Relaxed structures: P63/mmc BN(0001) on R3c Ag3AsS3(11-20)

10 cells of BN(0001) on 1 of Ag3AsS3(11-20), with [14-50] along [1-10-1]; the film is strained by +3.6% and −2.7% in the plane and +0.7% along its normal. The learned potential PET-MAD placed the film on the substrate, for up to three pairs of terminations. DFT then relaxed up to 6 Å on each side of the interface, with the rest of the substrate held and the rest of the film rigid, and the same atoms of each slab alone.

The interface (30 Ag, 10 As, 60 B, 60 N and 30 S atoms), relaxed in r2SCAN+rVV10:
190
Lattice="6.8511 0 0 -3.0532 7.9772 0 0 0 60.48" pbc="T T F"
S 1.017 4.064 7.592
S 5.815 0.233 8.071
Ag -1.056 2.794 8.166
Ag -0.698 5.55 8.359
Ag 0.678 7.84 9.311
As 2.194 4.741 9.411
S 3.59 2.913 9.511
As 0.295 0.805 9.776
S -1.448 6.929 10.134
Ag -1.381 3.795 10.902
S 1.023 4.209 11.346
S 5.685 0.377 11.492
Ag 3.119 1.812 11.672
Ag 0.36 6.391 12.272
Ag 3.535 6.383 12.675
Ag -0.125 1.601 13.287
S 4.467 4.244 13.343
S 2.37 0.349 13.469
Ag 2.184 3.764 14.063
S 2.108 6.998 15.001
As 3.847 0.886 15.127
As -1.105 4.875 15.127
S 0.209 3.009 15.254
Ag -2.768 7.753 16.192
S 4.269 4.338 16.786
S 2.568 0.255 16.912
Ag 1.774 5.59 16.967
Ag 1.636 2.394 17.58
Ag 5.061 2.394 18.032
Ag -1.651 5.59 18.644
S 5.993 0.255 18.7
S 0.843 4.338 18.826
Ag 0.657 7.753 19.42
S 3.634 3.009 20.358
As 0.422 0.886 20.484
As 2.321 4.875 20.484
S -1.318 6.998 20.611
Ag -1.242 3.764 21.549
S 5.795 0.349 22.143
Ag 3.301 1.601 22.325
S 1.041 4.244 22.269
Ag 0.109 6.383 22.937
Ag 3.535 6.383 23.389
Ag -0.125 1.601 24.001
S 4.467 4.244 24.057
S 2.37 0.349 24.183
Ag 2.184 3.764 24.777
S 2.108 6.998 25.715
As 3.847 0.886 25.841
As -1.105 4.875 25.841
S 0.209 3.009 25.968
Ag -2.768 7.753 26.906
S 4.269 4.338 27.5
S 2.568 0.255 27.626
Ag 1.774 5.59 27.682
Ag 1.46 2.328 28.308
Ag 5.189 2.416 28.78
Ag -1.723 5.7 29.332
S 0.789 4.36 29.501
S 5.968 0.228 29.574
Ag 0.533 7.776 30.059
S 3.485 2.902 30.981
As 2.229 4.803 31.236
S -1.355 6.93 31.442
As 0.307 0.789 31.477
Ag -1.222 3.852 31.718
Ag 0.782 6.85 32.848
Ag 4.261 1.663 32.883
S 0.859 4.277 32.927
S 6.003 0.054 33.268
B 3.866 0.131 36.228
N 0.906 0.669 36.241
B 6.3 0.928 36.234
N 3.341 1.467 36.178
B 1.879 1.727 36.204
N 5.775 2.264 36.203
B 4.32 2.528 36.186
N 1.36 3.061 36.2
B -0.096 3.322 36.19
N 3.794 3.861 36.166
B 2.335 4.12 36.185
N -0.623 4.658 36.183
B 4.771 4.92 36.189
N 1.814 5.455 36.211
B 0.358 5.713 36.197
N 4.249 6.254 36.22
B 2.791 6.512 36.239
N -0.167 7.051 36.197
B -1.628 7.312 36.221
N 2.266 7.848 36.279
N 3.925 0.126 39.499
B 0.966 0.662 39.498
N 6.36 0.923 39.5
B 3.401 1.461 39.495
N 1.943 1.721 39.495
B 5.836 2.257 39.493
N 4.379 2.518 39.49
B 1.42 3.057 39.491
N -0.038 3.316 39.49
B 3.856 3.854 39.489
N 2.399 4.114 39.49
B -0.559 4.652 39.491
N 4.834 4.912 39.491
B 1.876 5.45 39.495
N 0.419 5.71 39.493
B 4.311 6.247 39.499
N 2.854 6.508 39.499
B -0.106 7.045 39.498
N -1.563 7.305 39.5
B 2.33 7.842 39.501
B 3.837 0.169 42.754
N 0.879 0.706 42.754
B 6.273 0.966 42.754
N 3.314 1.504 42.754
B 1.857 1.764 42.754
N 5.749 2.301 42.754
B 4.292 2.562 42.754
N 1.333 3.099 42.754
B -0.124 3.359 42.754
N 3.768 3.897 42.754
B 2.311 4.157 42.754
N -0.648 4.694 42.754
B 4.746 4.955 42.754
N 1.788 5.492 42.754
B 0.33 5.753 42.754
N 4.223 6.29 42.754
B 2.765 6.55 42.754
N -0.193 7.088 42.754
B -1.651 7.348 42.754
N 2.242 7.885 42.754
N 3.843 0.166 46.011
B 0.885 0.703 46.011
N 6.278 0.964 46.011
B 3.32 1.501 46.011
N 1.862 1.761 46.011
B 5.755 2.299 46.011
N 4.298 2.559 46.011
B 1.339 3.096 46.011
N -0.118 3.357 46.011
B 3.774 3.894 46.011
N 2.317 4.154 46.011
B -0.642 4.692 46.011
N 4.752 4.952 46.011
B 1.793 5.49 46.011
N 0.336 5.75 46.011
B 4.228 6.287 46.011
N 2.771 6.548 46.011
B -0.188 7.085 46.011
N -1.645 7.345 46.011
B 2.247 7.883 46.011
B 3.826 0.183 49.377
N 0.868 0.72 49.377
B 6.261 0.981 49.377
N 3.303 1.518 49.377
B 1.845 1.778 49.377
N 5.739 2.315 49.377
B 4.28 2.576 49.377
N 1.323 3.113 49.377
B -0.135 3.374 49.377
N 3.758 3.911 49.377
B 2.3 4.171 49.377
N -0.658 4.708 49.377
B 4.735 4.969 49.377
N 1.777 5.506 49.377
B 0.319 5.767 49.377
N 4.212 6.304 49.377
B 2.754 6.565 49.377
N -0.204 7.102 49.377
B -1.662 7.362 49.377
N 2.231 7.899 49.377
N 3.852 0.167 52.734
B 0.893 0.704 52.736
N 6.287 0.964 52.734
B 3.328 1.502 52.736
N 1.871 1.762 52.734
B 5.764 2.299 52.736
N 4.306 2.56 52.734
B 1.348 3.097 52.736
N -0.11 3.358 52.734
B 3.783 3.895 52.736
N 2.325 4.155 52.734
B -0.633 4.692 52.736
N 4.76 4.953 52.734
B 1.802 5.49 52.736
N 0.344 5.751 52.734
B 4.237 6.288 52.736
N 2.779 6.548 52.734
B -0.179 7.086 52.736
N -1.637 7.346 52.734
B 2.256 7.883 52.736

The strained slab of P63/mmc BN(0001) alone (60 B and 60 N atoms), relaxed in r2SCAN+rVV10:
120
Lattice="6.8511 0 0 -3.0532 7.9772 0 0 0 30.24" pbc="T T F"
B 3.887 0.169 6.769
N 0.929 0.707 6.768
B 6.322 0.967 6.769
N 3.364 1.504 6.768
B 1.906 1.765 6.769
N 5.799 2.302 6.768
B 4.342 2.562 6.769
N 1.383 3.1 6.768
B -0.074 3.36 6.769
N 3.818 3.897 6.768
B 2.361 4.158 6.769
N -0.598 4.695 6.768
B 4.796 4.956 6.769
N 1.837 5.493 6.768
B 0.38 5.753 6.769
N 4.272 6.291 6.768
B 2.815 6.551 6.769
N -0.143 7.088 6.768
B -1.601 7.349 6.769
N 2.292 7.886 6.768
N 3.929 0.148 10.12
B 0.97 0.685 10.12
N 6.364 0.946 10.12
B 3.406 1.483 10.12
N 1.948 1.744 10.12
B 5.841 2.281 10.12
N 4.383 2.542 10.12
B 1.425 3.079 10.119
N -0.033 3.339 10.12
B 3.86 3.876 10.12
N 2.402 4.137 10.12
B -0.556 4.674 10.119
N 4.837 4.935 10.12
B 1.879 5.472 10.119
N 0.421 5.732 10.12
B 4.314 6.27 10.12
N 2.856 6.53 10.12
B -0.102 7.067 10.119
N -1.56 7.328 10.12
B 2.333 7.865 10.12
B 3.915 0.171 13.49
N 0.957 0.709 13.49
B 6.351 0.969 13.49
N 3.392 1.506 13.49
B 1.935 1.767 13.49
N 5.827 2.304 13.49
B 4.37 2.564 13.49
N 1.411 3.102 13.49
B -0.046 3.362 13.49
N 3.846 3.9 13.49
B 2.389 4.16 13.49
N -0.57 4.697 13.49
B 4.824 4.958 13.49
N 1.865 5.495 13.49
B 0.408 5.755 13.49
N 4.301 6.293 13.49
B 2.843 6.553 13.49
N -0.115 7.09 13.49
B -1.573 7.351 13.49
N 2.32 7.888 13.49
N 3.921 0.169 16.747
B 0.963 0.706 16.747
N 6.356 0.966 16.747
B 3.398 1.504 16.747
N 1.94 1.764 16.747
B 5.833 2.301 16.747
N 4.375 2.562 16.747
B 1.417 3.099 16.747
N -0.04 3.36 16.747
B 3.852 3.897 16.747
N 2.395 4.157 16.747
B -0.564 4.695 16.747
N 4.83 4.955 16.747
B 1.871 5.492 16.747
N 0.414 5.753 16.747
B 4.306 6.29 16.747
N 2.849 6.551 16.747
B -0.11 7.088 16.747
N -1.567 7.348 16.747
B 2.325 7.886 16.747
B 3.904 0.186 20.113
N 0.946 0.723 20.113
B 6.339 0.983 20.113
N 3.381 1.52 20.113
B 1.923 1.781 20.113
N 5.817 2.318 20.113
B 4.358 2.579 20.113
N 1.401 3.116 20.113
B -0.058 3.377 20.113
N 3.836 3.914 20.113
B 2.378 4.174 20.113
N -0.58 4.711 20.113
B 4.813 4.972 20.113
N 1.855 5.509 20.113
B 0.397 5.77 20.113
N 4.29 6.307 20.113
B 2.832 6.567 20.113
N -0.126 7.104 20.113
B -1.584 7.365 20.113
N 2.309 7.902 20.113
N 3.929 0.169 23.471
B 0.971 0.707 23.472
N 6.365 0.967 23.471
B 3.406 1.504 23.472
N 1.949 1.765 23.471
B 5.841 2.302 23.472
N 4.384 2.563 23.471
B 1.425 3.1 23.472
N -0.032 3.36 23.471
B 3.861 3.897 23.472
N 2.403 4.158 23.471
B -0.555 4.695 23.472
N 4.838 4.956 23.471
B 1.88 5.493 23.472
N 0.422 5.753 23.471
B 4.315 6.291 23.472
N 2.857 6.551 23.471
B -0.101 7.088 23.472
N -1.559 7.349 23.471
B 2.334 7.886 23.472
